Relaxed point defects in SnZnAl3P5 (P1)

Each is one defect in a periodic cell, named by the atoms that it adds and removes. Nearby atoms may have rearranged, and its site needn't be the most stable one. Unless it was free, the lattice is the bulk crystal's, which may come from another functional.

Zn in place of one Sn atom (Al15P25Sn4Zn6, charge -2), relaxed in r2SCAN:
50
Lattice="-8.7689 -0.0012 5.5444 0.0003 -8.7693 5.5469 4.3868 4.3838 8.3193" pbc="T T T"
Zn -0.902 -2.611 2.706
P 0.924 -1.825 4.087
P -4.371 0.009 4.139
P -2.539 -3.47 4.247
Al -1.695 -5.294 5.534
Al -3.528 -1.716 5.5
Zn -8.762 -0.013 5.562
Sn 0.022 0 5.558
P -3.448 -6.214 6.868
P 0.014 -4.39 6.913
P -5.315 -2.545 6.859
P -7.03 0.871 6.946
P -1.838 -0.918 6.983
P 1.842 0.931 7.014
Al 0.902 -6.152 8.245
Al -2.648 -7.971 8.273
Sn -4.385 -4.397 8.323
Zn -0.862 -2.669 8.294
Al -6.138 -0.797 8.311
Al -2.661 0.864 8.321
Al 0.921 2.701 8.327
Al 2.661 -0.842 8.359
P -0.92 -6.939 9.623
P 0.926 -1.832 9.648
P -0.914 1.845 9.634
P -4.378 0.001 9.685
P 2.632 3.513 9.688
P -6.22 -5.316 9.764
P -2.554 -3.471 9.787
Zn -5.299 -7.086 11.12
Al -1.712 -5.249 11.126
Al -7.055 -3.528 11.075
Al 1.779 -3.501 11.128
Al -3.516 -1.71 11.053
Sn 0.016 0.003 11.11
Zn -5.184 1.755 11.108
Al -1.771 3.504 11.175
P -3.46 -6.212 12.412
P -5.306 -2.555 12.41
P 0.024 -4.383 12.459
P 3.513 -2.637 12.472
P -1.839 -0.914 12.537
P -3.493 2.647 12.487
Zn -0.863 -2.665 13.849
Al -2.699 0.912 13.818
Sn -4.368 -4.397 13.899
P -4.363 -0.002 15.237
P -6.228 -5.304 15.309
P -2.544 -3.465 15.347
Al -3.569 -1.737 16.64

Al in place of one Zn atom (Al16P25Sn5Zn4, charge +1), relaxed in r2SCAN:
50
Lattice="-8.7689 -0.0012 5.5444 0.0003 -8.7693 5.5469 4.3868 4.3838 8.3193" pbc="T T T"
Zn -0.861 -2.666 2.753
P 0.928 -1.828 4.088
P -4.377 0.008 4.145
P -2.55 -3.456 4.231
Al -3.506 -1.729 5.53
Al -1.728 -5.232 5.571
Sn 0.026 -0.012 5.569
P -3.463 -6.218 6.852
P 0.009 -4.377 6.912
P -5.306 -2.56 6.864
P -1.828 -0.92 6.989
P -6.933 0.913 7.007
P 1.846 0.922 7.016
Al -2.647 -7.895 8.298
Al 0.871 -6.075 8.286
Sn -4.339 -4.391 8.32
Zn -0.86 -2.658 8.301
Al -2.655 0.842 8.325
Al 0.872 2.668 8.281
Sn 4.375 4.368 8.315
Al -6.089 -0.874 8.364
Al 2.66 -0.852 8.36
P -0.905 -6.947 9.627
P 0.923 -1.826 9.639
P -0.914 1.835 9.637
P -4.366 0.003 9.692
P -6.21 -5.312 9.758
P -2.541 -3.463 9.786
P 2.552 3.46 9.769
Al -5.249 -7.049 11.077
Al -1.708 -5.241 11.1
Al -7.054 -3.514 11.097
Al 1.708 -3.526 11.082
Al -3.51 -1.716 11.059
Sn 0.01 -0.013 11.112
Zn -5.248 1.716 11.071
Al -1.75 3.52 11.113
P -3.46 -6.212 12.412
P 3.457 -2.553 12.404
P -5.305 -2.547 12.404
P -3.46 2.547 12.415
P 0.008 -4.392 12.46
P -1.834 -0.927 12.537
Zn -0.867 -2.672 13.831
Sn -4.395 -4.374 13.889
Al -2.666 0.846 13.861
P -4.366 -0.003 15.243
P -6.22 -5.312 15.313
P -2.546 -3.472 15.321
Al -3.53 -1.737 16.592

Sn in place of one Zn atom (Al15P25Sn6Zn4, charge +2), loosely relaxed in r2SCAN:
50
Lattice="-8.7689 -0.0012 5.5444 0.0003 -8.7693 5.5469 4.3868 4.3838 8.3193" pbc="T T T"
Zn -0.863 -2.671 2.747
P 0.91 -1.829 4.093
P -4.332 -0.077 4.074
P -2.537 -3.47 4.223
Al -3.481 -1.769 5.54
Al -1.723 -5.236 5.569
Sn 0.027 -0.005 5.571
P -3.467 -6.217 6.841
P 0.002 -4.374 6.919
P -5.306 -2.552 6.851
P -1.823 -0.924 6.985
P 1.846 0.925 7.01
P -7.024 0.868 7.074
Al -2.614 -7.882 8.262
Al 0.853 -6.043 8.315
Sn -4.306 -4.367 8.289
Zn -0.854 -2.65 8.309
Al 0.865 2.661 8.273
Sn 4.338 4.34 8.285
Al -6.081 -0.91 8.394
Al 2.653 -0.843 8.359
Al -2.639 0.803 8.353
P -0.915 -6.944 9.635
P 0.926 -1.824 9.64
P -0.906 1.819 9.635
P -6.248 -5.219 9.694
P -4.372 0.002 9.698
P -2.54 -3.452 9.786
P 2.544 3.445 9.763
Sn -5.251 -7.047 11.082
Al -1.68 -5.215 11.085
Al -7.072 -3.476 11.13
Al 1.708 -3.519 11.083
Al -3.506 -1.71 11.065
Sn 0.013 -0.022 11.119
Zn -5.25 1.713 11.073
Al -1.777 3.493 11.082
P 3.46 -2.551 12.403
P -5.302 -2.536 12.407
P -3.459 2.536 12.411
P -3.379 -6.169 12.489
P 0.016 -4.388 12.465
P -1.831 -0.933 12.541
Zn -0.868 -2.674 13.825
Sn -4.412 -4.335 13.921
Al -2.665 0.837 13.856
P -4.371 0.005 15.235
P -6.219 -5.314 15.326
P -2.537 -3.465 15.327
Al -3.558 -1.74 16.565

Sn in place of one Zn atom (Al15P25Sn6Zn4, charge +1, atomic moments summing to 0.3 μB), loosely relaxed in r2SCAN:
50
Lattice="-8.7689 -0.0012 5.5444 0.0003 -8.7693 5.5469 4.3868 4.3838 8.3193" pbc="T T T"
Zn -0.865 -2.674 2.748
P 0.906 -1.824 4.091
P -4.3 -0.151 4.053
P -2.524 -3.498 4.232
Al -3.465 -1.794 5.537
Sn 0.015 0.014 5.549
Al -1.715 -5.259 5.576
P -3.464 -6.226 6.852
P 0 -4.372 6.925
P -5.303 -2.542 6.853
P -1.819 -0.931 6.984
P 1.836 0.933 7.005
P -7.015 0.879 7.086
Al -2.62 -7.895 8.266
Al 0.851 -6.047 8.316
Sn -4.324 -4.368 8.296
Zn -0.853 -2.65 8.312
Al -2.642 0.795 8.346
Al 0.859 2.661 8.278
Sn 4.353 4.333 8.302
Al -6.089 -0.903 8.39
Al 2.642 -0.835 8.352
P -0.942 -6.911 9.628
P 0.935 -1.834 9.643
P -0.916 1.811 9.626
P -6.288 -5.156 9.691
P -4.376 0.001 9.7
P -2.546 -3.444 9.79
P 2.535 3.438 9.769
Sn -5.237 -7.047 11.037
Al -1.687 -5.202 11.096
Al -7.087 -3.453 11.131
Al 1.72 -3.522 11.089
Al -3.513 -1.709 11.07
Sn 0.024 -0.022 11.114
Zn -5.25 1.717 11.074
Al -1.77 3.487 11.074
P 3.473 -2.563 12.409
P -5.314 -2.528 12.412
P -3.45 2.53 12.409
P -3.351 -6.173 12.507
P 0.021 -4.38 12.469
P -1.826 -0.931 12.539
Zn -0.869 -2.671 13.833
Sn -4.404 -4.345 13.912
Al -2.655 0.839 13.858
P -4.378 0.009 15.223
P -6.219 -5.314 15.325
P -2.542 -3.457 15.333
Al -3.558 -1.722 16.567

Sn in place of one Al atom (Al29P50Sn11Zn10, charge +1), relaxed in r2SCAN:
100
Lattice="8.7716 8.7688 5.5466 -8.7679 -0.0018 11.0904 4.3835 -13.1525 -2.7708" pbc="T T T"
Al 5.248 -10.484 -0.033
Zn 3.508 -7.048 -0.011
Al 1.718 -3.526 0.002
Sn 0.008 -0.008 0.03
P 3.459 -11.324 1.315
P 5.287 -6.211 1.336
P 3.462 -2.556 1.32
P 0.008 -4.382 1.375
P 1.829 -7.852 1.472
P 1.835 0.921 1.469
Al 0.868 -6.095 2.731
Al 9.637 -6.095 2.748
Al 2.662 -9.625 2.802
Al 6.103 -7.908 2.772
Sn 4.394 -4.38 2.801
Zn -0.869 -2.663 2.752
Zn 7.9 -2.665 2.769
Al 2.662 -0.852 2.804
Al 6.105 0.849 2.776
Sn 4.404 4.332 2.838
P 0.928 -10.607 4.087
P 4.398 -8.779 4.142
P -0.925 -6.939 4.082
P 7.846 -6.942 4.087
P 0.915 -1.813 4.085
P 9.683 -1.828 4.103
P 4.389 0.002 4.147
P 7.845 1.829 4.091
P 2.541 -5.307 4.218
P -2.56 -3.462 4.23
P 2.534 3.448 4.232
P 6.224 5.303 4.25
P 6.217 -3.467 4.251
Sn -0.027 -8.803 5.528
Zn 3.554 -7.033 5.492
Al -1.773 -5.253 5.546
Al 1.748 -3.495 5.505
Al 10.484 -3.526 5.545
Al -3.522 -1.714 5.509
Al 5.262 -1.702 5.509
Zn 3.516 1.712 5.539
Al 7.047 -5.245 5.576
Sn 0.01 0.002 5.566
Sn 8.775 -0.005 5.568
Al 7.051 3.523 5.588
P -0.047 -4.28 6.844
P 1.882 -7.945 6.938
P -3.47 -6.209 6.879
P 5.309 -6.215 6.871
P 8.776 -4.392 6.915
P 3.467 -2.546 6.863
P 5.302 2.562 6.864
P -1.839 -9.705 6.996
P -1.844 -0.917 6.982
P 6.933 -0.924 6.997
P 1.834 0.912 7.023
P 6.929 7.845 6.993
Al -2.708 -7.933 8.297
Sn 0.869 -6.09 8.287
Sn -4.386 -4.387 8.345
Sn 4.447 -4.364 8.316
Zn 7.917 -2.666 8.292
Zn -0.889 -2.618 8.33
Al -2.668 0.856 8.317
Al 6.094 0.861 8.305
Al 0.875 2.67 8.288
Sn 4.387 4.375 8.332
Al -6.107 -0.86 8.357
Al 2.664 -0.852 8.363
P 0.921 -1.823 9.645
P -0.914 1.815 9.634
P -4.388 -8.772 9.7
P -1.011 -6.99 9.717
P -4.372 -0.004 9.689
P 4.398 0.003 9.696
P -6.226 -5.311 9.768
P 2.647 -5.263 9.843
P -2.555 -3.467 9.791
P 6.242 -3.457 9.796
P 2.549 3.458 9.767
Al 1.709 -3.483 11.122
Al -3.517 -1.71 11.063
Al 5.25 -1.712 11.058
Sn 0.009 -0.01 11.126
Zn -5.248 1.704 11.078
Zn 3.519 1.72 11.079
Al 1.725 5.239 11.088
Al -1.753 -5.213 11.167
Al -1.708 3.479 11.15
P 3.471 -2.549 12.424
P -3.469 2.545 12.418
P 3.463 6.214 12.41
P 0.011 -4.387 12.468
P -1.837 -0.933 12.542
P 0.014 4.376 12.46
P 1.838 0.917 12.564
Al 0.871 2.665 13.837
Al 2.649 -0.857 13.912
Zn -0.835 6.064 13.875
P 0.93 6.944 15.197

Al in place of one Sn atom (Al31P50Sn9Zn10, charge -1), relaxed in r2SCAN:
100
Lattice="8.7716 8.7688 5.5466 -8.7679 -0.0018 11.0904 4.3835 -13.1525 -2.7708" pbc="T T T"
Al 5.262 -10.519 -0.072
Zn 3.511 -7.049 -0.021
Al 1.689 -3.477 -0.029
Al 0.007 -0.004 0.02
P 3.463 -11.328 1.31
P 5.301 -6.21 1.324
P 3.456 -2.55 1.314
P 0.007 -4.38 1.37
P 1.734 0.869 1.397
P 1.83 -7.853 1.475
Al 0.867 -6.087 2.734
Zn -0.877 -2.619 2.718
Al 2.666 -9.633 2.803
Al 6.109 -7.911 2.764
Al 9.683 -6.073 2.762
Sn 4.39 -4.381 2.787
Zn 7.914 -2.673 2.762
Al 2.629 -0.821 2.771
Al 6.095 0.862 2.768
Sn 4.396 4.374 2.8
P 0.924 -10.591 4.098
P 4.397 -8.767 4.146
P -0.921 -6.938 4.088
P 7.859 -6.936 4.083
P 0.92 -1.824 4.091
P 9.7 -1.831 4.1
P 4.38 -0.003 4.135
P 7.845 1.829 4.091
P 2.546 -5.306 4.221
P -2.545 -3.457 4.235
P 6.217 -3.468 4.246
P 2.534 3.454 4.206
P 6.221 5.304 4.244
Zn 3.522 -7.045 5.536
Al 10.514 -3.564 5.508
Al 1.713 -3.517 5.538
Al -3.522 -1.712 5.515
Al 5.247 -1.707 5.508
Zn 3.514 1.722 5.525
Sn -0.001 -8.779 5.573
Al -1.729 -5.236 5.577
Al 7.051 -5.245 5.582
Sn 0.009 -0.006 5.56
Sn 8.783 -0.012 5.56
Al 7.043 3.532 5.584
P -3.465 -6.204 6.874
P 5.31 -6.209 6.877
P 0.009 -4.388 6.917
P 8.791 -4.386 6.91
P 3.463 -2.559 6.865
P 5.302 2.555 6.874
P 7.025 7.897 6.91
P -1.847 -9.696 6.993
P 1.833 -7.853 7.018
P -1.836 -0.925 6.994
P 6.93 -0.922 6.989
P 1.833 0.915 7.021
Al -2.675 -7.915 8.317
Al 0.872 -6.095 8.293
Sn -4.388 -4.385 8.343
Zn -0.858 -2.665 8.31
Zn 7.911 -2.669 8.299
Al -2.67 0.857 8.317
Al 6.097 0.854 8.321
Al 0.871 2.673 8.287
Sn 4.398 4.384 8.34
Sn 4.399 -4.39 8.354
Al -6.155 -0.865 8.391
Al 2.657 -0.861 8.362
P -0.924 -6.945 9.636
P -0.919 1.829 9.64
P -4.383 -8.773 9.692
P 0.928 -1.836 9.659
P -4.379 -0.001 9.687
P 4.395 -0.015 9.7
P -6.235 -5.297 9.773
P 2.547 -5.308 9.773
P -2.552 -3.468 9.789
P 6.229 -3.464 9.793
P 2.551 3.458 9.768
Al -1.722 -5.244 11.13
Al 1.759 -3.517 11.128
Al -3.521 -1.709 11.057
Al 5.222 -1.741 11.091
Sn 0.015 -0.01 11.121
Zn -5.296 1.695 11.094
Zn 3.522 1.711 11.083
Al -1.729 3.525 11.138
Al 1.719 5.242 11.095
P -3.479 2.551 12.408
P 3.456 6.225 12.419
P 0.014 -4.393 12.462
P 3.513 -2.647 12.48
P -1.838 -0.929 12.542
P 0.007 4.389 12.47
P 1.84 0.907 12.573
Al 0.872 2.672 13.831
Al 2.684 -0.903 13.878
Zn -0.826 6.128 13.884
P 0.878 7.04 15.267

Zn in place of one Al atom (Al29P50Sn10Zn11, charge -1), relaxed in r2SCAN:
100
Lattice="8.7716 8.7688 5.5466 -8.7679 -0.0018 11.0904 4.3835 -13.1525 -2.7708" pbc="T T T"
Al 5.253 -10.478 -0.027
Zn 3.526 -7.053 -0.007
Al 1.718 -3.524 -0.007
Sn 0.01 -0.006 0.027
P 3.461 -11.321 1.324
P 5.311 -6.208 1.332
P 3.464 -2.549 1.312
P 0.005 -4.384 1.368
P 1.833 -7.855 1.472
P 1.829 0.919 1.475
Al 0.862 -6.096 2.738
Al 9.633 -6.106 2.734
Al 2.652 -9.627 2.824
Al 6.094 -7.912 2.78
Sn 4.389 -4.384 2.791
Zn -0.871 -2.663 2.755
Zn 7.9 -2.659 2.751
Al 2.657 -0.856 2.81
Al 6.081 0.877 2.756
Sn 4.401 4.345 2.777
P 0.914 -10.591 4.11
P -0.931 -6.938 4.083
P 7.846 -6.94 4.096
P 0.916 -1.825 4.097
P 9.688 -1.824 4.101
P 4.394 -0.014 4.149
P 7.848 1.832 4.079
P 4.39 -8.77 4.155
P 2.544 -5.304 4.213
P -2.556 -3.47 4.239
P 6.221 -3.47 4.244
P 2.539 3.469 4.224
P 6.215 5.298 4.237
Zn 3.497 -7.047 5.544
Al 1.714 -3.525 5.542
Al 10.487 -3.522 5.546
Al -3.514 -1.713 5.51
Al 5.251 -1.718 5.516
Zn 3.519 1.719 5.518
Sn 0.03 -8.751 5.587
Al -1.727 -5.243 5.58
Al 7.037 -5.246 5.591
Sn 0.01 -0.006 5.574
Sn 8.773 0.004 5.563
Al 7.044 3.527 5.572
P -3.467 -6.213 6.872
P 5.304 -6.217 6.877
P 0.001 -4.375 6.916
P 8.777 -4.384 6.92
P 3.463 -2.562 6.868
P 5.303 2.559 6.863
P -1.834 -9.693 6.989
P 1.84 -7.849 7.021
P -1.842 -0.928 6.985
P 6.929 -0.926 6.992
P 1.846 0.914 7.009
P 6.922 7.845 6.989
Al -2.662 -7.914 8.316
Al 0.871 -6.111 8.26
Sn -4.374 -4.39 8.343
Sn 4.386 -4.404 8.348
Zn -0.863 -2.659 8.308
Zn 7.908 -2.66 8.313
Al -2.643 0.864 8.322
Al 6.1 0.863 8.311
Al 0.851 2.652 8.293
Sn 4.386 4.369 8.343
Al -6.105 -0.856 8.356
Al 2.655 -0.863 8.357
P -0.915 -6.95 9.635
P -0.922 1.828 9.628
P -4.379 -8.774 9.689
P 0.924 -1.833 9.651
P -4.372 0.004 9.686
P 4.393 -0.001 9.689
P -6.213 -5.315 9.775
P 2.539 -5.324 9.768
P -2.549 -3.466 9.795
P 6.216 -3.467 9.79
P 2.538 3.458 9.765
Al -1.72 -5.253 11.119
Al 1.72 -3.535 11.082
Al -3.51 -1.7 11.056
Al 5.26 -1.708 11.062
Sn 0.001 0.014 11.089
Zn -5.234 1.725 11.093
Zn 3.513 1.721 11.081
Zn -1.715 3.524 11.125
Al 1.707 5.234 11.112
P 3.463 -2.56 12.409
P -3.458 2.553 12.407
P 3.474 6.216 12.409
P 0.008 -4.389 12.463
P -1.834 -0.917 12.536
P 0.019 4.384 12.466
P 1.827 0.917 12.564
Al 0.874 2.701 13.818
Zn -0.847 6.078 13.841
Al 2.655 -0.856 13.894
P 0.924 6.946 15.191
